Relaxed surfaces of Fe10GaAl5 (I422)

Miller indices refer to the conventional cell with roughly a = 9.2 Å, c = 4.7 Å. A slab's termination, or an adsorbate's site, needn't be the most stable one. Unless it was free, the lattice is the bulk crystal's, which may come from another functional.

A (110) slab (20 Al, 40 Fe and 4 Ga atoms, net moment 88.1 μB), relaxed in RPBE:
64
Lattice="4.7224 0 0 0 13.2261 0 0 0 27.3661" pbc="T T F"
Ga 0 0 7.439
Al 0 6.613 7.591
Al 3.404 3.297 7.922
Al 1.318 9.929 7.922
Fe 1.055 2.1 8.211
Fe 1.032 4.436 8.212
Fe 3.691 8.79 8.212
Fe 3.667 11.126 8.211
Fe 3.115 5.482 9.147
Fe 1.607 7.744 9.147
Fe 3.162 1.1 9.153
Fe 1.56 12.127 9.153
Fe 4.488 3.3 10.308
Fe 0.234 9.926 10.308
Al 0.861 1.046 10.404
Fe 2.15 3.302 10.37
Al 0.844 5.567 10.367
Al 3.878 7.66 10.367
Fe 2.573 9.924 10.37
Al 3.862 12.18 10.404
Fe 3.241 1.048 11.649
Fe 3.236 5.577 11.644
Fe 1.486 7.649 11.644
Fe 1.481 12.178 11.649
Fe 1.158 2.051 12.627
Al 3.522 3.306 12.613
Fe 1.159 4.576 12.616
Fe 3.563 8.65 12.616
Al 1.2 9.92 12.613
Fe 3.564 11.175 12.627
Al 0 0 13.477
Ga 0 6.613 13.482
Ga 2.361 0 13.884
Al 2.361 6.613 13.889
Fe 3.519 4.562 14.739
Fe 1.203 8.664 14.739
Fe 3.52 2.037 14.75
Al 1.161 3.307 14.753
Al 3.562 9.92 14.753
Fe 1.202 11.189 14.75
Fe 0.875 1.036 15.722
Fe 0.88 5.565 15.717
Fe 3.842 7.661 15.717
Fe 3.847 12.19 15.722
Al 3.205 1.047 16.999
Fe 4.511 3.311 16.996
Al 3.222 5.567 16.962
Al 1.501 7.659 16.962
Fe 0.211 9.915 16.996
Al 1.517 12.18 16.999
Fe 2.127 3.313 17.058
Fe 2.596 9.913 17.058
Fe 0.754 1.131 18.22
Fe 0.801 5.514 18.213
Fe 3.921 7.713 18.213
Fe 3.968 12.095 18.22
Fe 3.393 2.177 19.155
Fe 3.416 4.513 19.155
Fe 1.306 8.713 19.155
Fe 1.329 11.049 19.155
Al 1.043 3.316 19.444
Al 3.679 9.911 19.444
Al 2.361 0 19.775
Ga 2.361 6.613 19.927

A (110) slab with CO2H added as an adsorbate (40 Al, 1 C, 80 Fe, 8 Ga, 1 H and 2 O atoms, net moment 175.2 μB), relaxed in RPBE with the first 68 atoms held:
132
Lattice="9.4447 0 0 0 13.2261 0 0 0 27.3661" pbc="T T F"
Ga 0 0 6.189
Ga 4.722 0 6.189
Al 0 6.613 6.341
Al 4.722 6.613 6.341
Al 3.404 3.297 6.672
Al 8.127 3.297 6.672
Al 1.318 9.929 6.672
Al 6.04 9.929 6.672
Fe 1.055 2.1 6.961
Fe 5.777 2.1 6.961
Fe 1.032 4.436 6.962
Fe 5.754 4.436 6.962
Fe 3.691 8.79 6.962
Fe 8.413 8.79 6.962
Fe 3.667 11.126 6.961
Fe 8.39 11.126 6.961
Fe 3.162 1.1 7.903
Fe 7.885 1.1 7.903
Fe 3.115 5.482 7.897
Fe 7.838 5.482 7.897
Fe 1.607 7.744 7.897
Fe 6.329 7.744 7.897
Fe 1.56 12.127 7.903
Fe 6.282 12.127 7.903
Fe 2.15 3.302 9.12
Fe 4.488 3.3 9.058
Fe 6.872 3.302 9.12
Fe 9.21 3.3 9.058
Al 0.844 5.567 9.117
Al 5.566 5.567 9.117
Al 3.878 7.66 9.117
Al 8.601 7.66 9.117
Fe 0.234 9.926 9.058
Fe 2.573 9.924 9.12
Fe 4.957 9.926 9.058
Fe 7.295 9.924 9.12
Al 0.861 1.046 9.154
Al 5.583 1.046 9.154
Al 3.862 12.18 9.154
Al 8.584 12.18 9.154
Fe 3.241 1.048 10.399
Fe 7.963 1.048 10.399
Fe 3.236 5.577 10.394
Fe 7.958 5.577 10.394
Fe 1.486 7.649 10.394
Fe 6.209 7.649 10.394
Fe 1.481 12.178 10.399
Fe 6.204 12.178 10.399
Fe 1.158 2.051 11.377
Fe 5.88 2.051 11.377
Al 3.522 3.306 11.363
Al 8.244 3.306 11.363
Fe 1.159 4.576 11.366
Fe 5.882 4.576 11.366
Fe 3.563 8.65 11.366
Fe 8.285 8.65 11.366
Al 1.2 9.92 11.363
Al 5.923 9.92 11.363
Fe 3.564 11.175 11.377
Fe 8.287 11.175 11.377
Al 0 0 12.227
Al 4.722 0 12.227
Ga 0 6.613 12.232
Ga 4.722 6.613 12.232
Ga 2.361 0 12.634
Ga 7.084 0 12.634
Al 2.361 6.613 12.639
Al 7.084 6.613 12.639
Fe 8.255 2.035 13.499
Al 1.162 3.315 13.501
Al 5.883 3.295 13.501
Fe 3.528 4.561 13.479
Fe 8.238 4.561 13.502
Fe 1.206 8.662 13.496
Fe 5.923 8.663 13.489
Al 3.562 9.942 13.505
Al 8.281 9.911 13.502
Fe 1.191 11.186 13.472
Fe 5.925 11.189 13.495
Fe 3.507 2.033 13.551
Fe 5.587 1.033 14.496
Fe 0.896 1.058 14.475
Fe 0.882 5.565 14.474
Fe 5.625 5.554 14.461
Fe 3.829 7.685 14.459
Fe 8.564 7.653 14.474
Fe 3.852 12.233 14.469
Fe 8.558 12.184 14.452
Al 7.938 1.037 15.741
Fe 4.521 3.307 15.745
Al 3.242 5.582 15.682
Al 7.959 5.562 15.737
Al 6.217 7.65 15.711
Al 1.498 7.656 15.726
Fe 0.214 9.914 15.746
Fe 4.933 9.908 15.749
Al 1.515 12.174 15.692
Al 6.237 12.168 15.742
Fe 2.137 3.329 15.81
Fe 6.857 3.305 15.804
Fe 9.244 3.295 15.754
Fe 2.598 9.906 15.806
Fe 7.318 9.904 15.806
Al 3.197 1.068 15.852
Fe 3.921 12.059 16.932
Fe 8.685 12.091 16.927
Fe 0.77 1.029 17.026
Fe 5.481 1.063 17.031
Fe 0.823 5.489 16.972
Fe 5.527 5.498 16.96
Fe 3.933 7.709 16.968
Fe 8.641 7.743 16.965
Fe 8.143 2.15 17.893
Fe 3.387 4.529 17.859
Fe 8.145 4.485 17.925
Fe 1.298 8.735 17.914
Fe 6.039 8.732 17.901
Fe 1.326 11.106 17.869
Fe 6.014 11.085 17.907
Fe 3.391 2.254 18.029
Al 1.046 3.262 18.181
Al 5.766 3.29 18.167
Al 3.661 9.91 18.202
Al 8.39 9.945 18.188
Ga 7.089 6.61 18.644
Al 7.173 13.194 18.56
Ga 2.384 6.627 18.685
Al 2.482 13.197 18.655
C 3.28 1.793 19.926
O 2.922 0.61 20.343
H 3.781 3.479 20.554
O 3.545 2.619 20.961

A (110) slab with CO2H added as an adsorbate (40 Al, 1 C, 80 Fe, 8 Ga, 1 H and 2 O atoms, net moment 176 μB), relaxed in RPBE with the first 68 atoms held:
132
Lattice="9.4447 0 0 0 13.2261 0 0 0 27.3661" pbc="T T F"
Ga 0 0 6.189
Ga 4.722 0 6.189
Al 0 6.613 6.341
Al 4.722 6.613 6.341
Al 3.404 3.297 6.672
Al 8.127 3.297 6.672
Al 1.318 9.929 6.672
Al 6.04 9.929 6.672
Fe 1.055 2.1 6.961
Fe 5.777 2.1 6.961
Fe 1.032 4.436 6.962
Fe 5.754 4.436 6.962
Fe 3.691 8.79 6.962
Fe 8.413 8.79 6.962
Fe 3.667 11.126 6.961
Fe 8.39 11.126 6.961
Fe 3.162 1.1 7.903
Fe 7.885 1.1 7.903
Fe 3.115 5.482 7.897
Fe 7.838 5.482 7.897
Fe 1.607 7.744 7.897
Fe 6.329 7.744 7.897
Fe 1.56 12.127 7.903
Fe 6.282 12.127 7.903
Fe 2.15 3.302 9.12
Fe 4.488 3.3 9.058
Fe 6.872 3.302 9.12
Fe 9.21 3.3 9.058
Al 0.844 5.567 9.117
Al 5.566 5.567 9.117
Al 3.878 7.66 9.117
Al 8.601 7.66 9.117
Fe 0.234 9.926 9.058
Fe 2.573 9.924 9.12
Fe 4.957 9.926 9.058
Fe 7.295 9.924 9.12
Al 0.861 1.046 9.154
Al 5.583 1.046 9.154
Al 3.862 12.18 9.154
Al 8.584 12.18 9.154
Fe 3.241 1.048 10.399
Fe 7.963 1.048 10.399
Fe 3.236 5.577 10.394
Fe 7.958 5.577 10.394
Fe 1.486 7.649 10.394
Fe 6.209 7.649 10.394
Fe 1.481 12.178 10.399
Fe 6.204 12.178 10.399
Fe 1.158 2.051 11.377
Fe 5.88 2.051 11.377
Al 3.522 3.306 11.363
Al 8.244 3.306 11.363
Fe 1.159 4.576 11.366
Fe 5.882 4.576 11.366
Fe 3.563 8.65 11.366
Fe 8.285 8.65 11.366
Al 1.2 9.92 11.363
Al 5.923 9.92 11.363
Fe 3.564 11.175 11.377
Fe 8.287 11.175 11.377
Al 0 0 12.227
Al 4.722 0 12.227
Ga 0 6.613 12.232
Ga 4.722 6.613 12.232
Ga 2.361 0 12.634
Ga 7.084 0 12.634
Al 2.361 6.613 12.639
Al 7.084 6.613 12.639
Fe 3.532 2.044 13.453
Fe 8.257 2.05 13.459
Al 1.189 3.332 13.513
Al 5.897 3.31 13.494
Fe 3.539 4.577 13.49
Fe 8.244 4.574 13.535
Fe 5.907 8.663 13.501
Al 3.549 9.916 13.507
Al 8.266 9.905 13.501
Fe 1.182 11.181 13.473
Fe 5.916 11.193 13.508
Fe 1.2 8.656 13.551
Fe 5.604 1.038 14.428
Fe 0.881 1.053 14.409
Fe 0.883 5.589 14.495
Fe 5.637 5.562 14.484
Fe 3.804 7.665 14.495
Fe 8.545 7.653 14.487
Fe 3.846 12.166 14.466
Fe 8.542 12.167 14.467
Al 3.225 1.033 15.651
Al 7.921 1.061 15.665
Fe 4.516 3.311 15.719
Fe 9.24 3.291 15.746
Al 3.216 5.564 15.722
Al 6.204 7.671 15.726
Al 1.507 12.185 15.673
Fe 6.858 3.349 15.798
Al 8.005 5.598 15.806
Al 1.43 7.625 15.831
Fe 0.181 9.933 15.751
Fe 2.559 9.888 15.814
Fe 4.9 9.944 15.775
Fe 7.29 9.953 15.81
Al 6.182 12.199 15.758
Fe 2.125 3.284 15.857
Fe 0.813 1.124 16.865
Fe 5.528 1.138 16.904
Fe 0.902 5.261 17.031
Fe 5.476 5.499 16.956
Fe 3.937 7.754 16.964
Fe 8.545 7.905 16.994
Fe 8.717 12.257 16.991
Fe 3.815 12.258 17.168
Fe 3.47 2.089 17.79
Fe 1.357 11.138 17.845
Fe 8.152 2.019 17.87
Fe 3.341 4.442 17.909
Fe 8.161 4.356 17.917
Fe 6.101 8.719 17.947
Fe 5.941 11.056 17.881
Fe 1.266 8.809 17.985
Al 5.78 3.283 18.163
Al 3.655 9.944 18.203
Al 8.375 10.101 18.213
Al 1.07 3.097 18.454
Ga 7.132 6.52 18.582
Ga 2.363 6.636 18.589
Al 6.946 13.179 18.574
Al 2.052 0.174 18.77
O 1.121 2.806 20.397
O 1.835 0.64 20.591
C 1.439 1.77 21.055
H 1.374 1.838 22.155

A (110) slab with CO2H added as an adsorbate (40 Al, 1 C, 80 Fe, 8 Ga, 1 H and 2 O atoms, net moment 176.5 μB), relaxed in RPBE with the first 68 atoms held:
132
Lattice="9.4447 0 0 0 13.2261 0 0 0 27.3661" pbc="T T F"
Ga 0 0 6.189
Ga 4.722 0 6.189
Al 0 6.613 6.341
Al 4.722 6.613 6.341
Al 3.404 3.297 6.672
Al 8.127 3.297 6.672
Al 1.318 9.929 6.672
Al 6.04 9.929 6.672
Fe 1.055 2.1 6.961
Fe 5.777 2.1 6.961
Fe 1.032 4.436 6.962
Fe 5.754 4.436 6.962
Fe 3.691 8.79 6.962
Fe 8.413 8.79 6.962
Fe 3.667 11.126 6.961
Fe 8.39 11.126 6.961
Fe 3.162 1.1 7.903
Fe 7.885 1.1 7.903
Fe 3.115 5.482 7.897
Fe 7.838 5.482 7.897
Fe 1.607 7.744 7.897
Fe 6.329 7.744 7.897
Fe 1.56 12.127 7.903
Fe 6.282 12.127 7.903
Fe 2.15 3.302 9.12
Fe 4.488 3.3 9.058
Fe 6.872 3.302 9.12
Fe 9.21 3.3 9.058
Al 0.844 5.567 9.117
Al 5.566 5.567 9.117
Al 3.878 7.66 9.117
Al 8.601 7.66 9.117
Fe 0.234 9.926 9.058
Fe 2.573 9.924 9.12
Fe 4.957 9.926 9.058
Fe 7.295 9.924 9.12
Al 0.861 1.046 9.154
Al 5.583 1.046 9.154
Al 3.862 12.18 9.154
Al 8.584 12.18 9.154
Fe 3.241 1.048 10.399
Fe 7.963 1.048 10.399
Fe 3.236 5.577 10.394
Fe 7.958 5.577 10.394
Fe 1.486 7.649 10.394
Fe 6.209 7.649 10.394
Fe 1.481 12.178 10.399
Fe 6.204 12.178 10.399
Fe 1.158 2.051 11.377
Fe 5.88 2.051 11.377
Al 3.522 3.306 11.363
Al 8.244 3.306 11.363
Fe 1.159 4.576 11.366
Fe 5.882 4.576 11.366
Fe 3.563 8.65 11.366
Fe 8.285 8.65 11.366
Al 1.2 9.92 11.363
Al 5.923 9.92 11.363
Fe 3.564 11.175 11.377
Fe 8.287 11.175 11.377
Al 0 0 12.227
Al 4.722 0 12.227
Ga 0 6.613 12.232
Ga 4.722 6.613 12.232
Ga 2.361 0 12.634
Ga 7.084 0 12.634
Al 2.361 6.613 12.639
Al 7.084 6.613 12.639
Fe 3.528 2.046 13.482
Fe 8.253 2.048 13.464
Al 1.187 3.349 13.499
Al 5.9 3.326 13.507
Fe 3.532 4.575 13.515
Fe 8.244 4.582 13.518
Fe 1.198 8.659 13.521
Fe 5.915 8.659 13.509
Al 3.547 9.919 13.514
Al 8.269 9.9 13.504
Fe 1.19 11.182 13.468
Fe 5.927 11.183 13.487
Fe 0.916 1.084 14.389
Fe 5.617 1.051 14.427
Fe 0.865 5.596 14.507
Fe 5.591 5.576 14.519
Fe 3.826 7.648 14.482
Fe 8.558 7.641 14.496
Fe 3.859 12.199 14.469
Fe 8.544 12.162 14.465
Al 3.239 1.064 15.718
Al 7.967 1.051 15.674
Fe 4.494 3.284 15.73
Fe 9.209 3.326 15.691
Fe 0.203 9.945 15.736
Fe 4.93 9.932 15.746
Al 1.482 12.207 15.656
Al 6.226 12.184 15.712
Fe 2.106 3.296 15.842
Fe 6.834 3.295 15.839
Al 3.205 5.566 15.769
Al 7.92 5.578 15.781
Al 1.493 7.671 15.781
Al 6.219 7.662 15.759
Fe 2.587 9.948 15.842
Fe 7.315 9.936 15.826
Fe 0.926 1.126 16.797
Fe 5.5 1.056 16.893
Fe 3.952 7.822 16.941
Fe 0.742 5.437 17.009
Fe 5.463 5.429 17.048
Fe 8.637 7.884 16.977
Fe 3.847 12.144 16.966
Fe 8.653 12.232 17.009
Fe 8.075 2.004 17.882
Fe 3.273 4.244 17.863
Fe 7.975 4.342 17.909
Fe 6.129 8.782 17.946
Fe 5.98 11.115 17.858
Fe 1.366 11.214 17.869
Fe 1.364 8.837 17.95
Fe 3.248 1.806 18.118
Al 0.857 3.21 18.162
Al 5.681 3.166 18.185
Al 3.72 9.967 18.228
Al 8.428 10.079 18.216
Ga 2.468 6.564 18.489
Ga 7.181 6.59 18.55
Al 6.871 0.016 18.7
Al 0.2 0.349 18.983
O 3.101 1.244 20.112
O 1.075 0.303 20.61
C 2.279 0.702 20.885
H 2.586 0.53 21.933

A (110) slab (40 Al, 80 Fe and 8 Ga atoms, net moment 176 μB), relaxed in RPBE with the first 68 atoms held:
128
Lattice="9.4447 0 0 0 13.2261 0 0 0 27.3661" pbc="T T F"
Ga 0 0 6.189
Ga 4.722 0 6.189
Al 0 6.613 6.341
Al 4.722 6.613 6.341
Al 3.404 3.297 6.672
Al 8.127 3.297 6.672
Al 1.318 9.929 6.672
Al 6.04 9.929 6.672
Fe 1.055 2.1 6.961
Fe 5.777 2.1 6.961
Fe 1.032 4.436 6.962
Fe 5.754 4.436 6.962
Fe 3.691 8.79 6.962
Fe 8.413 8.79 6.962
Fe 3.667 11.126 6.961
Fe 8.39 11.126 6.961
Fe 3.162 1.1 7.903
Fe 7.885 1.1 7.903
Fe 3.115 5.482 7.897
Fe 7.838 5.482 7.897
Fe 1.607 7.744 7.897
Fe 6.329 7.744 7.897
Fe 1.56 12.127 7.903
Fe 6.282 12.127 7.903
Fe 2.15 3.302 9.12
Fe 4.488 3.3 9.058
Fe 6.872 3.302 9.12
Fe 9.21 3.3 9.058
Al 0.844 5.567 9.117
Al 5.566 5.567 9.117
Al 3.878 7.66 9.117
Al 8.601 7.66 9.117
Fe 0.234 9.926 9.058
Fe 2.573 9.924 9.12
Fe 4.957 9.926 9.058
Fe 7.295 9.924 9.12
Al 0.861 1.046 9.154
Al 5.583 1.046 9.154
Al 3.862 12.18 9.154
Al 8.584 12.18 9.154
Fe 3.241 1.048 10.399
Fe 7.963 1.048 10.399
Fe 3.236 5.577 10.394
Fe 7.958 5.577 10.394
Fe 1.486 7.649 10.394
Fe 6.209 7.649 10.394
Fe 1.481 12.178 10.399
Fe 6.204 12.178 10.399
Fe 1.158 2.051 11.377
Fe 5.88 2.051 11.377
Al 3.522 3.306 11.363
Al 8.244 3.306 11.363
Fe 1.159 4.576 11.366
Fe 5.882 4.576 11.366
Fe 3.563 8.65 11.366
Fe 8.285 8.65 11.366
Al 1.2 9.92 11.363
Al 5.923 9.92 11.363
Fe 3.564 11.175 11.377
Fe 8.287 11.175 11.377
Al 0 0 12.227
Al 4.722 0 12.227
Ga 0 6.613 12.232
Ga 4.722 6.613 12.232
Ga 2.361 0 12.634
Ga 7.084 0 12.634
Al 2.361 6.613 12.639
Al 7.084 6.613 12.639
Fe 3.52 2.039 13.497
Fe 8.241 2.04 13.504
Al 1.16 3.305 13.503
Al 5.882 3.308 13.503
Fe 3.518 4.562 13.492
Fe 8.241 4.562 13.486
Fe 1.203 8.664 13.486
Fe 5.927 8.664 13.492
Al 3.562 9.919 13.503
Al 8.284 9.922 13.503
Fe 1.204 11.187 13.505
Fe 5.924 11.188 13.499
Fe 0.874 1.035 14.472
Fe 5.598 1.037 14.471
Fe 0.881 5.564 14.468
Fe 5.6 5.567 14.47
Fe 3.844 7.659 14.467
Fe 8.563 7.663 14.465
Fe 3.847 12.19 14.473
Fe 8.573 12.192 14.475
Al 3.203 1.05 15.745
Fe 4.505 3.311 15.744
Fe 9.227 3.312 15.742
Al 3.219 5.567 15.716
Al 7.942 5.568 15.705
Al 1.502 7.661 15.706
Al 6.225 7.662 15.716
Fe 0.218 9.92 15.747
Fe 4.94 9.92 15.746
Al 6.245 12.181 15.745
Al 7.928 1.048 15.754
Fe 2.12 3.314 15.811
Fe 6.842 3.314 15.81
Fe 2.602 9.913 15.81
Fe 7.325 9.913 15.811
Al 1.519 12.181 15.755
Fe 0.759 1.144 16.967
Fe 5.472 1.131 16.965
Fe 0.79 5.519 16.96
Fe 5.524 5.51 16.963
Fe 3.917 7.726 16.957
Fe 8.653 7.713 16.955
Fe 3.979 12.104 16.97
Fe 8.687 12.089 16.974
Fe 3.381 2.171 17.905
Fe 8.115 2.179 17.909
Fe 3.422 4.507 17.908
Fe 8.12 4.515 17.901
Fe 1.322 8.71 17.903
Fe 6.02 8.717 17.91
Fe 1.328 11.044 17.907
Fe 6.067 11.05 17.902
Al 1.036 3.329 18.195
Al 5.76 3.309 18.198
Al 3.684 9.923 18.198
Al 8.407 9.899 18.196
Al 7.078 0.008 18.521
Al 2.352 13.217 18.518
Ga 2.365 6.605 18.668
Ga 7.097 6.626 18.671
